Relaxed structures from a DFT study of an α-In2Se3-type monolayer of Ga2S3; at -2% biaxial strain

They can include metastable forms, forms that only their symmetry keeps from distorting, and reference structures, such as a clean host or a free molecule. Many lattices were held, and may come from another functional.

A free-standing sheet (2 Ga and 3 S atoms), relaxed in r2SCAN+rVV10:
5
Lattice="3.0494 -1.7606 0 3.0494 1.7606 0 0 0 20" pbc="T T F"
S 4.879 0 7.164
Ga 0.813 0 8.302
S 2.846 0 10
Ga 4.879 0 11.698
S 0.813 0 12.836

A free-standing sheet (2 Ga and 3 S atoms), relaxed in r2SCAN+rVV10:
5
Lattice="3.0494 -1.7606 0 3.0494 1.7606 0 0 0 20" pbc="T T F"
S 2.439 0 7.012
Ga 4.472 0 8.09
S 4.472 0 10.276
Ga 2.439 0 11.833
S 0.407 0 12.988

A free-standing sheet (2 Ga and 3 S atoms), relaxed in r2SCAN+rVV10:
5
Lattice="3.0494 -1.7606 0 3.0494 1.7606 0 0 0 20" pbc="T T F"
S 2.311 -1.251 6.975
Ga 1.265 0.514 8.073
S 2.333 0.296 10
Ga 4.66 -0.648 11.927
S 3.662 1.089 13.025

A free-standing sheet (2 Ga and 3 S atoms), relaxed in r2SCAN+rVV10 while held at one point of the path of reversal:
5
Lattice="3.0494 -1.7606 0 3.0494 1.7606 0 0 0 20" pbc="T T F"
S 2.31 -1.252 6.98
Ga 1.265 0.512 8.079
S 2.336 0.3 10.005
Ga 4.658 -0.649 11.932
S 3.661 1.089 13.03

A free-standing sheet (2 Ga and 3 S atoms), relaxed in r2SCAN:
5
Lattice="3.062 -1.7678 0 3.062 1.7678 0 0 0 20" pbc="T T F"
S 4.899 0 7.165
Ga 0.817 0 8.297
S 2.858 0 10
Ga 4.899 0 11.703
S 0.817 0 12.835

A free-standing sheet (2 Ga and 3 S atoms), relaxed in r2SCAN:
5
Lattice="3.062 -1.7678 0 3.062 1.7678 0 0 0 20" pbc="T T F"
S 0.017 0 6.975
Ga 2.059 0 8.047
S 2.038 0 10.236
Ga 4.066 0 11.795
S 6.108 0 12.946

A free-standing sheet (2 Ga and 3 S atoms), relaxed in r2SCAN:
5
Lattice="3.062 -1.7678 0 3.062 1.7678 0 0 0 20" pbc="T T F"
S 2.45 0 7.015
Ga 4.491 0 8.087
S 4.491 0 10.276
Ga 2.45 0 11.835
S 0.408 0 12.985

A free-standing sheet (2 Ga and 3 S atoms), relaxed in r2SCAN:
5
Lattice="3.062 -1.7678 0 3.062 1.7678 0 0 0 20" pbc="T T F"
S 2.357 -1.209 6.962
Ga 1.307 0.566 8.052
S 2.316 0.313 10
Ga 4.654 -0.708 11.948
S 3.654 1.038 13.038

A free-standing sheet (2 Ga and 3 S atoms), relaxed in r2SCAN while held at one point of the path of reversal:
5
Lattice="3.062 -1.7678 0 3.062 1.7678 0 0 0 20" pbc="T T F"
S 2.357 -1.209 6.967
Ga 1.307 0.566 8.056
S 2.316 0.312 10.005
Ga 4.654 -0.708 11.954
S 3.655 1.038 13.043

A free-standing sheet (2 Ga and 3 S atoms), relaxed in PBEsol:
5
Lattice="3.044 -1.7575 0 3.044 1.7575 0 0 0 20" pbc="T T F"
S 4.87 0 7.167
Ga 0.812 0 8.314
S 2.841 0 10
Ga 4.87 0 11.686
S 0.812 0 12.833

A free-standing sheet (2 Ga and 3 S atoms), relaxed in PBEsol:
5
Lattice="3.044 -1.7575 0 3.044 1.7575 0 0 0 20" pbc="T T F"
S 0 0 6.965
Ga 2.029 0 8.055
S 2.03 0 10.246
Ga 4.059 0 11.785
S -0.001 0 12.95

A free-standing sheet (2 Ga and 3 S atoms), relaxed in PBEsol:
5
Lattice="3.044 -1.7575 0 3.044 1.7575 0 0 0 20" pbc="T T F"
S 2.435 0 7.009
Ga 4.465 0 8.098
S 4.465 0 10.289
Ga 2.435 0 11.828
S 0.406 0 12.991

A free-standing sheet (2 Ga and 3 S atoms), relaxed in PBEsol:
5
Lattice="3.044 -1.7575 0 3.044 1.7575 0 0 0 20" pbc="T T F"
S 5.01 0.049 7.115
Ga 0.941 0 8.254
S 2.481 0.208 10
Ga 4.935 -0.112 11.746
S 0.839 -0.145 12.885

A free-standing sheet (2 Ga and 3 S atoms), relaxed in PBEsol while held at one point of the path of reversal:
5
Lattice="3.044 -1.7575 0 3.044 1.7575 0 0 0 20" pbc="T T F"
S 5.009 0.047 7.12
Ga 0.94 -0.003 8.26
S 2.484 0.213 10.004
Ga 4.933 -0.112 11.751
S 0.838 -0.146 12.89

A free-standing sheet (2 Ga and 3 S atoms), relaxed in LDA:
5
Lattice="3.0169 -1.7418 0 3.0169 1.7418 0 0 0 20" pbc="T T F"
S 4.827 0 7.184
Ga 0.804 0 8.328
S 2.816 0 10
Ga 4.827 0 11.672
S 0.804 0 12.816

A free-standing sheet (2 Ga and 3 S atoms), relaxed in LDA:
5
Lattice="3.0169 -1.7418 0 3.0169 1.7418 0 0 0 20" pbc="T T F"
S 6.033 0 6.983
Ga 2.011 0 8.067
S 2.011 0 10.246
Ga 4.023 0 11.771
S 0.001 0 12.933

A free-standing sheet (2 Ga and 3 S atoms), relaxed in LDA:
5
Lattice="3.0169 -1.7418 0 3.0169 1.7418 0 0 0 20" pbc="T T F"
S 2.413 0 7.026
Ga 4.425 0 8.11
S 4.425 0 10.287
Ga 2.413 0 11.814
S 0.402 0 12.973

A free-standing sheet (2 Ga and 3 S atoms), relaxed in LDA:
5
Lattice="3.0169 -1.7418 0 3.0169 1.7418 0 0 0 20" pbc="T T F"
S 4.948 0.027 7.139
Ga 0.917 -0.021 8.275
S 2.47 0.2 10
Ga 4.902 -0.087 11.725
S 0.842 -0.118 12.861

A free-standing sheet (2 Ga and 3 S atoms), relaxed in LDA while held at one point of the path of reversal:
5
Lattice="3.0169 -1.7418 0 3.0169 1.7418 0 0 0 20" pbc="T T F"
S 4.948 0.025 7.144
Ga 0.917 -0.024 8.281
S 2.473 0.204 10.004
Ga 4.9 -0.087 11.73
S 0.841 -0.119 12.866
